Relaxed structures: P21/c ZrO2(110) on P-1 HfZrO4(110) [baddeleyite (110)]

1 cell of ZrO2(110) on 1 of HfZrO4(110), with [001] along [001]; the film is strained by −0.4% and −0.6% in the plane and +0.5% along its normal. The learned potential PET-MAD placed the film on the substrate, for up to three pairs of terminations. DFT then relaxed up to 6 Å on each side of the interface, with the rest of the substrate held and the rest of the film rigid, and the same atoms of each slab alone.

The interface (10 Hf, 80 O and 30 Zr atoms), relaxed in r2SCAN+rVV10:
120
Lattice="5.2946 0 0 0.8207 7.2366 0 0 0 48" pbc="T T F"
O 2.565 4.171 6.574
O 5.079 4.26 6.623
O 2.279 7.136 6.7
O 4.042 0.484 6.903
Zr 3.901 2.577 6.936
Hf 3.81 5.886 7.084
O 0.282 2.271 8.056
Hf 1.251 4.072 8.2
Zr 0.428 0.232 8.336
O 2.904 2.699 8.59
O 5.277 5.776 8.658
O 2.652 5.686 8.771
O 1.612 0.665 10.127
O 4.253 0.753 10.197
O 1.252 3.63 10.278
Zr 3.888 6.223 10.439
Hf 2.961 2.382 10.627
O 3.889 4.187 10.872
O 5.633 5.944 11.595
Hf 0.399 0.52 11.906
Zr 5.626 3.945 12.093
O 2.972 6.556 12.214
O 4.397 2.16 12.309
O 1.75 2.221 12.358
O 1.611 4.405 13.763
O 4.259 4.466 13.811
O 0.389 0.071 13.907
Zr 3.03 2.681 14.027
Hf 2.962 6.106 14.214
O 3.022 0.682 14.525
O 4.8 2.428 15.219
Hf 5.681 4.24 15.53
Zr 4.792 0.428 15.717
O 2.139 3.039 15.838
O 4.384 5.88 15.933
O 1.737 5.941 15.982
O 0.777 0.889 17.387
O 3.425 0.95 17.436
O 5.67 3.791 17.531
Zr 3.017 6.401 17.652
Hf 2.128 2.589 17.838
O 3.009 4.402 18.15
O 4.797 6.144 18.831
Hf 4.846 0.722 19.158
Zr 4.782 4.149 19.343
O 2.142 6.775 19.469
O 0.906 2.428 19.611
O 3.552 2.365 19.562
O 0.768 4.611 21.007
O 3.416 4.677 21.062
O 4.822 0.258 21.154
Zr 2.189 2.891 21.274
Hf 2.119 6.316 21.468
O 2.161 0.901 21.8
O 3.977 2.629 22.45
Hf 4.837 4.449 22.785
Zr 3.954 0.638 22.974
O 1.32 3.287 23.094
O 3.542 6.091 23.19
O 0.898 6.152 23.241
O 5.24 1.091 24.632
O 2.595 1.163 24.689
O 4.796 3.982 24.782
Zr 2.186 6.623 24.903
Zr 1.303 2.819 25.099
O 2.152 4.647 25.451
O 3.986 6.351 26.078
Zr 4.014 0.942 26.426
Zr 3.958 4.371 26.62
O 1.344 7.025 26.738
O 2.724 2.598 26.84
O 5.375 2.665 26.888
O 5.246 4.831 28.28
O 2.605 4.898 28.336
O 3.984 0.474 28.432
Zr 1.37 3.125 28.551
Zr 1.313 6.554 28.743
O 1.341 1.145 29.091
O 3.158 2.854 29.742
Zr 4.022 4.672 30.077
Zr 3.143 0.862 30.267
O 0.52 3.521 30.384
O 2.731 6.335 30.485
O 5.383 6.4 30.535
O 4.422 1.314 31.935
O 1.779 1.377 31.985
O 3.989 4.195 32.088
Zr 1.369 6.852 32.203
Zr 0.491 3.042 32.395
O 1.352 4.862 32.732
O 3.155 6.575 33.399
Zr 3.198 1.157 33.734
Zr 3.14 4.583 33.924
O 4.991 0.005 34.041
O 1.907 2.82 34.143
O 4.559 2.885 34.192
O 4.419 5.035 35.592
O 1.776 5.098 35.642
O 3.165 0.679 35.745
Zr 0.545 3.336 35.86
Zr 5.782 6.763 36.053
O 0.528 1.346 36.389
O 2.297 3.074 37.082
Zr 3.213 4.885 37.34
Zr 2.291 1.052 37.544
O 4.945 3.666 37.689
O 1.922 6.529 37.777
O 4.568 6.629 37.853
O 3.538 1.584 39.209
O 0.918 1.493 39.321
O 3.268 4.577 39.388
Zr 5.765 7.055 39.627
Zr 4.943 3.214 39.786
O 0.612 5.024 39.926
Zr 2.387 1.381 40.923
Zr 2.288 4.707 41.053
O 2.147 6.788 41.094
O 3.932 0.147 41.291
O 1.113 3.028 41.373
O 3.632 3.132 41.424

The slab of P-1 HfZrO4(110) [baddeleyite (110)] alone (10 Hf, 40 O and 10 Zr atoms), relaxed in r2SCAN+rVV10:
60
Lattice="5.2946 0 0 0.8207 7.2366 0 0 0 30.24" pbc="T T F"
O 2.565 4.171 6.824
O 5.079 4.26 6.873
O 2.279 7.136 6.95
O 4.042 0.484 7.153
Zr 3.901 2.577 7.186
Hf 3.81 5.886 7.334
O 0.282 2.271 8.306
Hf 1.251 4.072 8.45
Zr 0.428 0.232 8.586
O 2.904 2.699 8.84
O 5.277 5.776 8.908
O 2.652 5.686 9.021
O 1.612 0.665 10.377
O 4.253 0.753 10.447
O 1.252 3.63 10.527
Zr 3.888 6.223 10.689
Hf 2.961 2.382 10.877
O 3.889 4.187 11.122
O 5.633 5.944 11.845
Hf 0.399 0.52 12.156
Zr 5.626 3.945 12.343
O 2.972 6.556 12.463
O 1.75 2.221 12.608
O 4.397 2.16 12.559
O 1.611 4.405 14.013
O 4.259 4.466 14.061
O 0.389 0.071 14.157
Zr 3.03 2.681 14.277
Hf 2.962 6.106 14.464
O 3.022 0.682 14.775
O 4.8 2.428 15.469
Hf 5.681 4.24 15.78
Zr 4.792 0.428 15.967
O 2.139 3.039 16.088
O 1.737 5.941 16.232
O 4.384 5.88 16.183
O 0.777 0.889 17.637
O 3.425 0.95 17.686
O 5.67 3.791 17.781
Zr 3.017 6.401 17.902
Hf 2.128 2.589 18.088
O 3.009 4.402 18.399
O 4.758 6.157 19.126
Hf 4.859 0.723 19.372
Zr 4.756 4.122 19.559
O 2.103 6.717 19.716
O 3.567 2.353 19.796
O 0.913 2.444 19.867
O 0.707 4.658 21.219
O 3.376 4.575 21.331
O 4.923 0.413 21.404
Zr 2.106 2.878 21.647
Hf 2.102 6.277 21.795
O 2.258 0.837 21.926
Hf 4.836 4.462 22.907
Zr 3.919 0.539 23.06
O 3.776 2.63 23.08
O 1.065 3.201 23.274
O 3.556 6.083 23.366
O 0.78 6.174 23.413

The strained slab of P21/c ZrO2(110) alone (40 O and 20 Zr atoms), relaxed in r2SCAN+rVV10:
60
Lattice="5.2946 0 0 0.8207 7.2366 0 0 0 30.24" pbc="T T F"
O 5.361 1.082 6.768
O 2.592 1.177 6.817
O 5.069 4.078 6.92
O 2.379 4.653 7.096
Zr 2.229 6.732 7.131
Zr 1.308 2.828 7.262
O 3.881 6.426 8.285
Zr 4.043 0.992 8.4
Zr 4.04 4.393 8.569
O 1.231 6.856 8.791
O 2.762 2.713 8.867
O 5.438 2.626 8.98
O 5.243 4.82 10.333
O 2.594 4.916 10.407
O 4.038 0.548 10.497
Zr 1.399 3.156 10.639
Zr 1.302 6.561 10.838
O 1.391 1.136 11.097
O 3.163 2.862 11.8
Zr 4.026 4.68 12.134
Zr 3.147 0.87 12.324
O 0.524 3.529 12.441
O 2.735 6.343 12.543
O 5.387 6.408 12.592
O 4.427 1.322 13.992
O 1.783 1.385 14.042
O 3.993 4.203 14.146
Zr 1.373 6.86 14.261
Zr 0.495 3.049 14.453
O 1.356 4.87 14.789
O 3.159 6.583 15.457
Zr 3.202 1.165 15.791
Zr 3.144 4.591 15.981
O 4.995 0.013 16.098
O 1.911 2.828 16.2
O 4.563 2.893 16.249
O 4.423 5.043 17.649
O 1.78 5.106 17.699
O 3.169 0.687 17.803
Zr 0.549 3.344 17.918
Zr 5.786 6.771 18.11
O 0.532 1.354 18.446
O 2.301 3.082 19.14
Zr 3.217 4.893 19.398
Zr 2.295 1.06 19.602
O 4.949 3.673 19.746
O 1.926 6.537 19.834
O 4.572 6.637 19.911
O 3.543 1.592 21.266
O 0.922 1.501 21.378
O 3.272 4.584 21.446
Zr 5.769 7.063 21.684
Zr 4.947 3.222 21.844
O 0.616 5.032 21.983
Zr 2.391 1.389 22.98
Zr 2.292 4.714 23.111
O 2.151 6.796 23.151
O 3.936 0.154 23.348
O 1.117 3.036 23.431
O 3.636 3.139 23.482
